Relaxed surfaces of Hg2GeTe4 (I-4)

Miller indices refer to the conventional cell with roughly a = 6.2 Å, c = 12.2 Å. A slab's termination, or an adsorbate's site, needn't be the most stable one. Unless it was free, the lattice is the bulk crystal's, which may come from another functional.

A (001) slab (6 Ge, 12 Hg and 24 Te atoms), relaxed in r2SCAN with the first 24 atoms held:
42
Lattice="6.1774 0 0 0 12.3548 0 0 0 32.7454" pbc="T T F"
Te 1.617 1.243 11.847
Te 4.56 4.934 11.847
Te 1.617 7.42 11.847
Te 4.56 11.112 11.847
Hg 0 3.089 13.292
Hg 0 9.266 13.292
Te 4.332 1.471 14.737
Te 1.846 4.706 14.737
Te 4.332 7.649 14.737
Te 1.846 10.883 14.737
Hg 0 0 16.373
Ge 3.089 3.089 16.373
Hg 0 6.177 16.373
Ge 3.089 9.266 16.373
Te 1.471 1.846 18.009
Te 4.706 4.332 18.009
Te 1.471 8.023 18.009
Te 4.706 10.509 18.009
Hg 3.089 0 19.454
Hg 3.089 6.177 19.454
Te 4.934 1.617 20.899
Te 1.243 4.56 20.899
Te 4.934 7.795 20.899
Te 1.243 10.738 20.899
Hg 3.089 0 8.355
Te 1.271 4.668 8.488
Te 4.905 7.679 8.486
Te 5.067 1.776 8.602
Te 1.114 10.576 8.602
Ge 0 6.175 10.142
Ge 0 0 10.233
Hg 2.903 3.304 10.245
Hg 3.275 9.048 10.242
Hg 3.088 9.266 22.446
Ge 0.064 0.099 22.541
Ge 6.114 6.079 22.541
Hg 3.09 3.089 22.66
Te 1.536 1.316 24.221
Te 4.643 4.862 24.221
Te 1.742 7.266 24.171
Te 4.437 11.267 24.171
Hg 0 9.266 24.427

A (100) slab (4 Ge, 8 Hg and 16 Te atoms), relaxed in r2SCAN:
28
Lattice="6.1774 0 0 0 12.3236 0 0 0 27.2173" pbc="T T F"
Te 0.796 2.123 7.23
Te 5.16 4.211 7.424
Ge 0.493 6.178 8.831
Hg 3.023 3.298 9.033
Hg 0.308 0.554 9.481
Te 4.598 7.506 10.008
Te 1.804 10.731 10.362
Te 1.214 4.482 10.752
Te 4.463 1.691 10.979
Hg 6.1 9.015 11.853
Hg 3.239 6.063 12.009
Ge 3.029 12.198 12.167
Te 1.449 1.528 13.443
Te 4.919 4.335 13.61
Te 4.347 10.497 13.607
Te 1.64 7.69 13.775
Ge 0.06 6.036 15.051
Hg 6.027 12.225 15.208
Hg 3.166 2.853 15.364
Te 4.803 7.853 16.239
Te 1.874 10.644 16.465
Te 1.284 4.569 16.856
Te 4.668 1.344 17.209
Hg 2.78 6.716 17.737
Hg 0.066 9.459 18.185
Ge 2.596 0.016 18.387
Te 4.106 10.373 19.794
Te 2.293 8.285 19.987

A (001) slab (3 Ge, 6 Hg and 12 Te atoms), relaxed in r2SCAN with the first 10 atoms held:
21
Lattice="6.1774 0 0 0 6.1774 0 0 0 31.3004" pbc="T T F"
Te 4.934 1.617 11.847
Te 1.243 4.56 11.847
Hg 3.089 0 13.292
Te 1.471 1.846 14.737
Te 4.706 4.332 14.737
Hg 0 0 16.373
Ge 3.089 3.089 16.373
Te 4.332 1.471 18.009
Te 1.846 4.706 18.009
Hg 0 3.089 19.454
Hg 0 3.089 8.293
Te 1.894 1.179 8.472
Te 4.284 4.998 8.472
Ge 0 0 10.131
Hg 3.089 3.089 10.347
Te 1.618 1.163 20.851
Te 4.559 5.014 20.851
Hg 3.089 3.089 22.262
Ge 0 0 22.64
Te 5.164 2.177 24.171
Te 1.013 4 24.171

A (001) slab (3 Ge, 6 Hg and 12 Te atoms), relaxed in r2SCAN with the first 10 atoms held:
21
Lattice="6.1774 0 0 0 6.1774 0 0 0 31.3004" pbc="T T F"
Te 4.934 1.617 11.847
Te 1.243 4.56 11.847
Hg 3.089 0 13.292
Te 1.471 1.846 14.737
Te 4.706 4.332 14.737
Hg 0 0 16.373
Ge 3.089 3.089 16.373
Te 4.332 1.471 18.009
Te 1.846 4.706 18.009
Hg 0 3.089 19.454
Hg 0 3.089 8.217
Te 1.896 1.252 8.401
Te 4.281 4.925 8.401
Ge 0 0 10.092
Hg 3.089 3.089 10.354
Te 1.623 1.169 20.854
Te 4.555 5.009 20.854
Hg 3.089 3.089 22.27
Ge 0 0 22.629
Te 5.174 2.166 24.17
Te 1.003 4.011 24.17

A (101) slab (3 Ge, 6 Hg and 12 Te atoms), relaxed in r2SCAN with the first 9 atoms held:
21
Lattice="6.1774 0 0 -3.0887 6.8926 0 0 0 30.2449" pbc="T T F"
Hg 3.089 4.124 12.07
Te 4.934 2.003 12.652
Hg 0 6.879 13.451
Te 1.617 4.76 14.453
Ge 0 2.74 14.831
Te 1.243 0.553 15.544
Te -1.617 3.646 16.676
Hg 3.089 1.356 17.592
Te 1.846 6.127 18.175
Te -1.357 5.061 7.254
Hg 3.535 2.988 8.501
Te 4.812 0.577 8.871
Ge 0.03 5.606 9.325
Te 1.213 3.363 10.067
Te -1.625 6.429 11.229
Hg 0.078 3.951 18.85
Te 1.738 1.984 20.051
Ge -3.046 6.888 20.323
Te -1.875 4.602 21.063
Hg 0.062 6.131 22.051
Te 5.162 0.855 22.564

A (101) slab (3 Ge, 6 Hg and 12 Te atoms), relaxed in r2SCAN with the first 9 atoms held:
21
Lattice="6.1774 0 0 -3.0887 6.8926 0 0 0 30.2449" pbc="T T F"
Hg 3.089 4.124 12.07
Te 4.934 2.003 12.652
Hg 0 6.879 13.451
Te 1.617 4.76 14.453
Ge 0 2.74 14.831
Te 1.243 0.553 15.544
Te -1.617 3.646 16.676
Hg 3.089 1.356 17.592
Te 1.846 6.127 18.175
Te -1.374 5.013 7.266
Hg 3.532 2.933 8.523
Te 4.821 0.519 8.799
Ge 0.033 5.573 9.324
Te 1.211 3.329 10.078
Te -1.615 6.422 11.218
Hg 0.073 3.96 18.859
Te 1.749 1.992 20.045
Ge 0.05 0.002 20.321
Te -1.867 4.607 21.065
Hg 0.064 6.157 22.043
Te 5.173 0.876 22.558

A (114) slab (5 Ge, 10 Hg and 20 Te atoms), relaxed in r2SCAN with the first 14 atoms held:
35
Lattice="8.7361 0 0 4.3681 10.6906 0 0 0 25.991" pbc="T T F"
Te 11.082 8.262 11.003
Hg 6.552 10.664 11.078
Te 6.391 7.83 11.308
Te 8.472 0.938 12.165
Hg 4.368 3.534 12.336
Ge 8.736 3.534 12.336
Te 4.633 0.674 12.351
Te 6.714 4.693 13.521
Hg 10.92 7.094 13.595
Te 2.023 4.26 13.826
Te 8.472 8.059 14.683
Te 4.633 7.795 14.869
Hg 4.368 10.655 14.854
Ge 8.736 10.655 14.854
Ge 4.015 0.039 6.739
Te 7.755 8.019 7.212
Te 5.012 7.934 7.271
Hg 12.962 10.686 8.016
Te 2.275 1.227 8.393
Te 5.986 0.547 8.635
Hg 6.314 3.328 9.18
Te 3.88 4.554 9.584
Te 8.864 4.206 9.731
Ge 4.418 7.108 9.829
Hg 8.728 7.065 9.953
Te 2.337 1.18 16.113
Te 6.383 0.732 16.251
Hg 6.548 3.704 16.288
Te 3.933 4.426 16.958
Ge 4.184 6.946 17.33
Hg 6.666 9.661 17.627
Te 8.587 3.205 18.057
Hg 9.585 5.627 18.162
Te 10.839 7.942 18.477
Te 6.298 7.353 18.822
